Relaxed surfaces of Hf4TaN4 (I4/m)

Miller indices refer to the conventional cell with roughly a = 7.0 Å, c = 4.6 Å. A slab's termination, or an adsorbate's site, needn't be the most stable one. Unless it was free, the lattice is the bulk crystal's, which may come from another functional.

A (001) slab with N added as an adsorbate (16 Hf, 17 N and 4 Ta atoms), relaxed in RPBE with the first 18 atoms held:
37
Lattice="7.0938 0 0 0 7.0938 0 0 0 21.9217" pbc="T T F"
N 4.959 0.711 6.178
N 0.711 2.135 6.178
N 6.383 4.959 6.178
N 2.135 6.383 6.178
Hf 2.78 1.36 6.347
Hf 5.734 2.78 6.347
Hf 1.36 4.314 6.347
Hf 4.314 5.734 6.347
Ta 0 0 6.408
N 2.87 1.428 8.528
N 5.666 2.87 8.528
N 1.428 4.224 8.528
N 4.224 5.666 8.528
Hf 5 0.688 8.591
Hf 0.688 2.094 8.591
Ta 3.547 3.547 8.567
Hf 6.405 5 8.591
Hf 2.094 6.405 8.591
Hf 2.879 1.475 10.824
Hf 5.618 2.879 10.824
Hf 1.475 4.215 10.824
Hf 4.215 5.618 10.824
Ta 0 0 10.891
N 4.981 0.667 10.882
N 0.667 2.113 10.882
N 6.427 4.981 10.882
N 2.113 6.427 10.882
Hf 4.95 0.75 13.033
Hf 0.75 2.143 13.033
Ta 3.547 3.547 12.976
Hf 6.344 4.95 13.033
Hf 2.143 6.344 13.033
N 0 0 13.234
N 2.829 1.417 13.238
N 5.677 2.829 13.238
N 1.417 4.265 13.238
N 4.265 5.677 13.238

A (101) slab (12 Hf, 12 N and 3 Ta atoms), relaxed in r2SCAN:
27
Lattice="5.4643 0 0 0.9522 5.3807 0 0 0 25.7151" pbc="T T F"
Hf 5.51 2.904 7.651
N 4.658 4.744 7.988
Hf 2.766 1.261 8.283
N 1.776 3.384 8.639
Ta 5.458 0.047 9.019
N 4.521 2.021 9.375
Hf 3.532 3.962 9.731
N 1.823 0.627 10.16
Hf 0.87 2.547 10.586
Hf 3.622 1.186 11.309
N 2.711 3.161 11.715
Hf 1.799 5.169 12.083
N 5.415 1.792 12.515
Ta 4.512 3.784 12.858
N 2.657 0.394 13.2
Hf 1.761 2.399 13.632
N 0.849 4.407 14
Hf 4.45 1.001 14.407
Hf 2.69 5.02 15.13
N 0.784 1.56 15.556
Hf 5.493 3.606 15.984
N 3.551 0.166 16.34
Ta 2.614 2.14 16.696
N 1.784 4.184 17.076
Hf 5.307 0.926 17.433
N 4.367 2.823 17.727
Hf 3.515 4.663 18.064

A (123) slab (32 Hf, 32 N and 8 Ta atoms), relaxed in r2SCAN with the first 23 atoms held:
72
Lattice="5.4643 0 0 -0.9522 15.0399 0 0 0 25.9542" pbc="T T F"
Hf 0.847 1.381 11.606
Hf 1.761 4.394 11.611
Hf 2.66 7.393 11.61
Ta 3.56 10.407 11.608
Hf 4.46 13.422 11.607
N 2.645 2.476 12.287
N 4.475 8.503 12.298
N -0.104 11.519 12.289
N 0.807 14.499 12.297
Ta 3.56 0.571 12.977
Hf 4.46 3.586 12.975
Hf -0.106 6.585 12.975
Hf 0.809 9.598 12.98
Hf 1.707 12.597 12.979
N -0.104 1.683 13.658
N 0.807 4.663 13.665
N 1.692 7.68 13.656
N 3.523 13.706 13.667
Hf 1.707 2.76 14.348
Ta 2.608 5.775 14.346
Hf 3.508 8.79 14.344
Hf 4.407 11.788 14.343
Hf -0.143 14.802 14.348
Hf 2.859 0.811 7.662
Hf 0.912 12.783 7.673
N 2.649 13.971 8.169
N 4.541 1.804 8.265
N 1.887 11.036 8.294
N 0.986 7.878 8.387
Ta -0.924 15.009 8.829
Hf 0.783 2.962 8.878
Hf 1.768 6.038 8.939
Hf 2.526 9.057 8.881
Hf 3.567 12.187 8.923
N 1.798 1.14 9.543
N 2.667 4.12 9.536
N 3.532 7.095 9.503
N 0.015 13.141 9.592
Hf -0.122 8.123 10.141
Hf 3.571 2.29 10.204
Ta 4.433 5.204 10.236
Hf 0.829 11.225 10.254
Hf 1.736 14.262 10.283
N -0.023 3.292 10.888
N 0.839 6.31 10.869
N 1.719 9.282 10.851
N 2.623 12.313 10.94
N 3.518 3.883 15.032
N 4.395 6.9 15.003
N -0.147 9.865 15.083
N 0.724 12.877 15.072
Hf 4.414 1.942 15.676
Hf -0.12 4.995 15.689
Hf 0.797 7.958 15.77
Ta 1.726 10.942 15.753
Hf 2.598 13.878 15.755
N 5.322 0.006 16.403
N 0.721 3.054 16.363
N 2.601 9.125 16.415
N 3.507 12.027 16.425
Hf 3.406 7.126 17.007
Hf 4.397 10.092 17.016
Ta 1.63 1.178 17.119
Hf 2.594 4.127 17.126
Hf -0.087 13.208 17.076
N 1.622 14.383 17.675
N 3.481 2.233 17.81
N 4.368 5.219 17.782
N -0.317 8.174 17.751
Ta 0.518 6.407 18.202
Hf 4.266 0.332 18.272
Hf -0.185 3.349 18.282

A (132) slab (28 Hf, 28 N and 7 Ta atoms), relaxed in r2SCAN with the first 26 atoms held:
63
Lattice="5.4643 0 0 -1.6557 12.9369 0 0 0 27.4181" pbc="T T F"
N 3.705 2.9 11.633
Hf 0.143 9.356 11.644
N 0.989 4.447 11.966
Hf 2.908 10.91 11.962
N 3.772 6.006 12.27
Hf 0.197 12.481 12.273
Hf 4.618 1.097 12.592
N 1.056 7.554 12.603
Ta 1.904 2.657 12.913
Hf 4.655 4.216 13.235
N 1.097 10.697 13.224
Hf 1.956 5.77 13.554
N 3.845 12.244 13.557
N 2.82 0.866 13.861
Hf -0.755 7.341 13.865
N 0.104 2.414 14.194
Hf 2.01 8.894 14.183
Ta -0.704 10.454 14.505
N 0.145 5.557 14.815
Hf 2.047 12.013 14.826
Hf 1.004 0.63 15.145
N 2.893 7.104 15.149
Hf 3.757 2.201 15.456
N 0.212 8.663 15.452
Hf 1.058 3.754 15.774
N 2.96 10.21 15.785
Hf 1.078 1.97 7.738
Hf 3.828 3.62 8.026
N 1.784 0.247 8.515
N 4.693 1.84 8.735
N 1.993 3.342 9.066
Hf 3.71 9.743 9.276
Hf 1.035 11.475 9.416
N 4.596 4.853 9.474
Ta -1.606 12.934 9.724
Hf 2.956 1.509 10.026
N -0.959 8.079 10.172
Hf 0.159 3.108 10.408
N 1.955 9.56 10.374
N -0.753 11.096 10.645
Hf 2.798 4.616 10.694
Hf -0.025 6.252 10.887
N 1.996 12.615 10.999
Ta 2.781 7.773 11.346
Ta 3.854 5.334 16.059
N 4.679 0.467 16.421
Hf 1.143 6.825 16.501
N 1.954 2.017 16.772
Hf 3.836 8.407 16.784
N 4.705 3.544 17.041
Hf 1.091 10.033 16.957
N 2.131 5.025 17.248
Hf 3.806 11.575 17.417
Ta 2.859 0.231 17.702
Hf 0.187 1.622 18.023
N 1.996 8.237 17.99
Hf 2.973 3.382 18.145
N -0.719 9.828 18.278
N 2.023 11.356 18.658
N -0.562 12.847 18.882
Ta 0.294 8.267 19.169
Hf 2.877 9.541 19.502
Hf 0.222 11.116 19.733

A (321) slab (24 Hf, 24 N and 6 Ta atoms), relaxed in r2SCAN:
54
Lattice="5.4643 0 0 0.7035 11.4919 0 0 0 25.402" pbc="T T F"
Hf 0.774 1.668 7.681
N 4.008 8.944 7.859
Hf 1.742 4.725 7.988
N 4.565 0.607 8.159
N 5.423 3.545 8.372
Ta 2.687 7.623 8.389
Hf 3.635 10.836 8.532
N 0.815 6.519 8.723
Hf 3.568 2.396 8.917
Hf 4.518 5.367 9.276
N 1.794 1.192 9.469
Hf 5.395 8.405 9.5
N 2.62 4.231 9.857
Ta 0.042 0.003 10.012
N 3.56 7.257 10.179
Hf 0.853 3.039 10.444
N 4.366 10.309 10.493
Hf 1.715 6.069 10.794
Hf 2.543 9.142 11.06
N 5.35 4.908 11.271
Hf 2.696 0.701 11.427
N 0.732 7.968 11.589
Ta 3.54 3.74 11.806
N 1.637 11.009 11.981
Hf 4.429 6.789 12.138
N 1.75 2.539 12.399
Hf 5.274 9.854 12.462
Hf 5.406 1.362 12.94
N 3.465 8.677 13.003
Hf 0.787 4.426 13.264
N 3.579 0.207 13.421
Ta 1.676 7.476 13.596
N 4.484 3.247 13.813
Hf 2.52 10.514 13.975
N 5.33 6.307 14.131
Hf 2.672 2.073 14.342
Hf 3.501 5.147 14.608
N 0.849 0.907 14.909
Hf 4.363 8.177 14.958
N 1.655 3.958 15.223
Ta 5.174 11.212 15.39
N 2.596 6.985 15.545
Hf 5.285 2.81 15.902
N 3.422 10.024 15.933
Hf 0.697 5.849 16.126
Hf 1.647 8.819 16.485
N 4.4 4.697 16.679
Hf 1.581 0.38 16.87
Ta 2.528 3.593 17.013
N 5.257 7.67 17.03
N 0.65 10.608 17.243
Hf 3.474 6.491 17.414
N 1.208 2.272 17.543
Hf 4.442 9.547 17.721

A (112) slab (40 Hf, 40 N and 10 Ta atoms), relaxed in r2SCAN:
90
Lattice="5.4643 0 0 0 19.8619 0 0 0 25.3638" pbc="T T F"
Ta 0.168 19.752 7.726
N 1.003 17.937 7.939
Hf 0.852 2.944 8.081
N 0.973 7.857 8.106
Hf 0.899 12.851 8.079
N 1.77 1.005 8.311
N 1.881 11.013 8.44
Hf 1.754 15.958 8.435
Hf 1.742 5.975 8.45
N 2.629 3.925 8.7
N 2.608 13.921 8.72
Hf 2.509 8.965 8.762
Hf 2.739 18.87 8.824
Hf 3.542 1.971 9.109
N 3.518 6.917 9.124
N 3.554 16.814 9.146
Hf 3.554 12.052 9.225
Ta 4.4 4.919 9.546
Ta 4.429 14.902 9.52
Hf 5.315 7.865 9.872
Hf 5.352 17.887 9.929
N 5.415 2.975 10.008
N 5.461 12.937 10.015
Hf 0.806 0.944 10.419
N 0.8 5.969 10.376
Hf 0.835 10.929 10.418
N 0.835 15.914 10.358
N 1.71 8.919 10.745
N 1.76 18.831 10.837
Hf 1.737 3.967 10.864
Hf 1.742 13.916 10.866
N 2.628 1.959 11.224
Hf 2.629 6.948 11.266
N 2.634 11.916 11.251
Hf 2.651 16.874 11.268
Ta 3.591 9.923 11.624
Ta 3.571 19.84 11.629
Hf 4.441 2.992 12.026
N 4.48 7.947 12.029
Hf 4.475 12.935 12.053
N 4.472 17.872 12.056
N 5.353 1.002 12.465
Hf 5.336 5.964 12.49
N 5.381 10.947 12.465
Hf 5.357 15.907 12.458
N 0.787 3.949 12.899
Hf 0.832 8.932 12.873
N 0.814 13.894 12.899
Hf 0.811 18.851 12.906
Hf 1.693 1.961 13.311
N 1.688 6.95 13.335
Hf 1.727 11.905 13.338
N 1.696 16.887 13.307
Ta 2.577 4.974 13.74
Ta 2.597 14.918 13.734
N 3.533 2.98 14.113
Hf 3.539 7.949 14.097
N 3.539 12.937 14.139
Hf 3.517 17.884 14.096
Hf 4.426 0.98 14.497
Hf 4.43 10.929 14.5
N 4.407 15.927 14.527
N 4.458 5.978 14.618
Hf 5.333 3.968 14.946
Hf 5.362 13.953 14.944
N 5.368 8.928 14.988
N 5.333 18.844 15.005
N 0.706 1.96 15.348
N 0.753 11.922 15.355
Hf 0.815 16.871 15.435
Hf 0.853 7.032 15.492
Ta 1.768 9.977 15.818
Ta 1.739 19.856 15.844
Hf 2.614 2.844 16.139
N 2.65 7.979 16.24
N 2.613 17.945 16.218
Hf 2.625 12.926 16.255
Hf 3.429 15.888 16.54
N 3.559 0.975 16.644
Hf 3.659 5.931 16.601
N 3.538 10.971 16.663
N 4.287 3.884 16.924
Hf 4.426 8.922 16.913
Hf 4.413 18.8 16.929
N 4.398 13.892 17.053
Hf 5.269 2.045 17.284
N 5.194 7.039 17.258
Hf 5.316 11.953 17.282
N 5.165 16.822 17.425
Ta 0.536 15.006 17.638

A (100) slab (24 Hf, 24 N and 6 Ta atoms), relaxed in r2SCAN:
54
Lattice="4.562 0 0 0 14.0445 0 0 0 25.5333" pbc="T T F"
Ta 0 13.852 7.761
N 0 4.729 8.134
N 0 11.869 8.154
Hf 2.281 4.723 8.267
Hf 2.281 11.882 8.406
Hf 0 2.72 8.811
N 2.281 9.783 8.767
N 2.281 2.807 8.867
Hf 0 9.865 9.008
Hf 2.281 0.706 9.511
N 0 7.751 9.573
Hf 2.281 7.854 9.631
N 0 0.646 9.657
Hf 0 5.643 10.151
N 2.281 5.622 10.17
Hf 0 12.609 10.4
N 2.281 12.642 10.43
Ta 2.281 3.468 11.018
Ta 2.281 10.531 11.068
Hf 0 1.402 11.696
N 2.281 1.383 11.687
N 2.281 8.384 11.681
Hf 0 8.475 11.741
N 0 6.323 12.344
Hf 2.281 6.276 12.276
N 0 13.363 12.462
Hf 2.281 13.361 12.483
Hf 0 4.194 13.05
N 2.281 4.192 13.071
N 2.281 11.233 13.189
Hf 0 11.28 13.257
N 0 2.128 13.847
Hf 2.281 2.109 13.837
Hf 2.281 9.08 13.792
N 0 9.172 13.853
Ta 0 0.043 14.516
Ta 0 7.025 14.466
N 0 4.914 15.104
Hf 2.281 4.947 15.133
N 0 11.934 15.363
Hf 2.281 11.912 15.383
N 2.281 2.865 15.876
Hf 0 9.702 15.902
Hf 0 2.805 16.022
N 2.281 9.804 15.961
Hf 2.281 7.691 16.525
N 0 0.704 16.666
Hf 2.281 0.791 16.722
N 0 7.772 16.766
Hf 0 5.674 17.127
Hf 0 12.833 17.266
N 2.281 5.686 17.379
N 2.281 12.827 17.399
Ta 2.281 3.704 17.772

A (112) slab (20 Hf, 20 N and 5 Ta atoms), relaxed in r2SCAN with the first 16 atoms held:
45
Lattice="5.4643 0 0 0 9.9309 0 0 0 24.9501" pbc="T T F"
Hf 3.612 1.979 10.818
N 3.597 6.947 10.811
Ta 4.512 4.965 11.232
Hf 5.413 7.952 11.646
N 5.428 2.984 11.652
Hf 0.847 0.991 12.058
N 0.849 5.973 12.059
Hf 1.761 3.975 12.478
N 1.759 8.923 12.477
N 2.645 1.982 12.884
Hf 2.66 6.945 12.891
Ta 3.56 0 13.305
Hf 4.46 2.986 13.718
N 4.475 7.949 13.725
N 5.361 1.007 14.132
Hf 5.359 5.956 14.131
N 1.93 2.894 7.688
Hf 1.845 7.858 7.663
Hf 2.71 1.003 8.01
N 2.829 6.029 8.032
Hf 3.467 3.994 8.342
N 3.57 8.91 8.294
N 4.478 1.962 8.686
Hf 4.508 7.066 8.803
Ta 5.383 9.902 9.12
Hf 0.815 2.895 9.459
N 0.946 7.952 9.606
N 1.778 1.011 9.942
Hf 1.777 5.956 10.008
N 2.661 3.951 10.327
Hf 2.695 8.952 10.448
Hf 0.841 8.962 14.535
N 0.825 3.948 14.588
N 1.699 6.924 14.945
Hf 1.763 1.964 15.019
Ta 2.698 4.966 15.449
N 3.556 3.041 15.815
Hf 3.562 7.927 15.848
Hf 4.37 0.969 16.129
N 4.482 5.951 16.268
Hf 5.37 3.884 16.523
N 5.339 8.899 16.644
Hf 0.789 6.957 16.88
N 0.651 1.907 17.005
Ta 1.478 0.086 17.22

A (100) slab (12 Hf, 12 N and 3 Ta atoms), relaxed in r2SCAN with the first 9 atoms held:
27
Lattice="4.562 0 0 0 7.0222 0 0 0 24.8445" pbc="T T F"
Ta 2.281 3.511 11.011
Hf 0 1.411 11.71
N 2.281 1.398 11.7
N 0 6.333 12.409
Hf 2.281 6.323 12.422
Hf 0 4.21 13.111
N 2.281 4.2 13.125
N 0 2.114 13.833
Hf 2.281 2.1 13.823
Ta 0 6.875 7.752
N 0 4.88 8.054
Hf 2.281 4.92 8.35
Hf 0 2.837 8.79
N 2.281 2.844 8.844
Hf 2.281 0.785 9.516
N 0 0.706 9.641
Hf 0 5.578 10.335
N 2.281 5.614 10.363
Ta 0 7.011 14.531
N 0 4.869 15.277
Hf 2.281 4.879 15.309
Hf 0 2.73 15.863
N 2.281 2.808 15.954
Hf 2.281 0.693 16.483
N 0 0.766 16.755
Hf 0 5.813 17.216
N 2.281 5.777 17.365

A (121) slab (16 Hf, 16 N and 4 Ta atoms), relaxed in r2SCAN with the first 13 atoms held:
36
Lattice="5.4643 0 0 -2.6078 7.9575 0 0 0 25.3565" pbc="T T F"
N 3.664 0.018 11.395
N 3.705 3.222 11.375
N 0.989 4.805 11.392
N -1.692 6.392 11.378
Hf 1.853 0.061 12.674
Hf 4.618 1.647 12.675
Ta 1.904 3.239 12.678
Hf -0.809 4.832 12.682
Hf 1.956 6.417 12.683
N 0.037 0.086 13.979
N 2.82 1.674 13.964
N 0.104 3.257 13.982
N 0.145 6.461 13.962
Hf 1.037 1.558 7.742
Hf 3.802 3.225 7.688
N 4.655 1.627 8.747
N 1.976 3.152 8.777
N 1.731 0.039 8.875
N -0.884 4.716 8.862
Hf -0.009 6.376 9.97
Ta -0.002 0.047 10.11
Hf 2.931 1.553 10.079
Hf 0.143 3.204 10.134
Hf 2.798 4.738 10.11
Hf 3.702 3.312 15.16
Hf 0.98 1.688 15.321
Hf 0.961 4.912 15.306
Ta -1.635 6.485 15.251
Hf 3.75 0.075 15.363
N 4.598 1.765 16.532
N 1.905 3.376 16.506
N 2.091 6.43 16.453
N -0.818 4.937 16.561
Ta 2.908 2.022 17.703
Hf 2.852 4.915 17.675
Hf 0.023 3.326 17.764
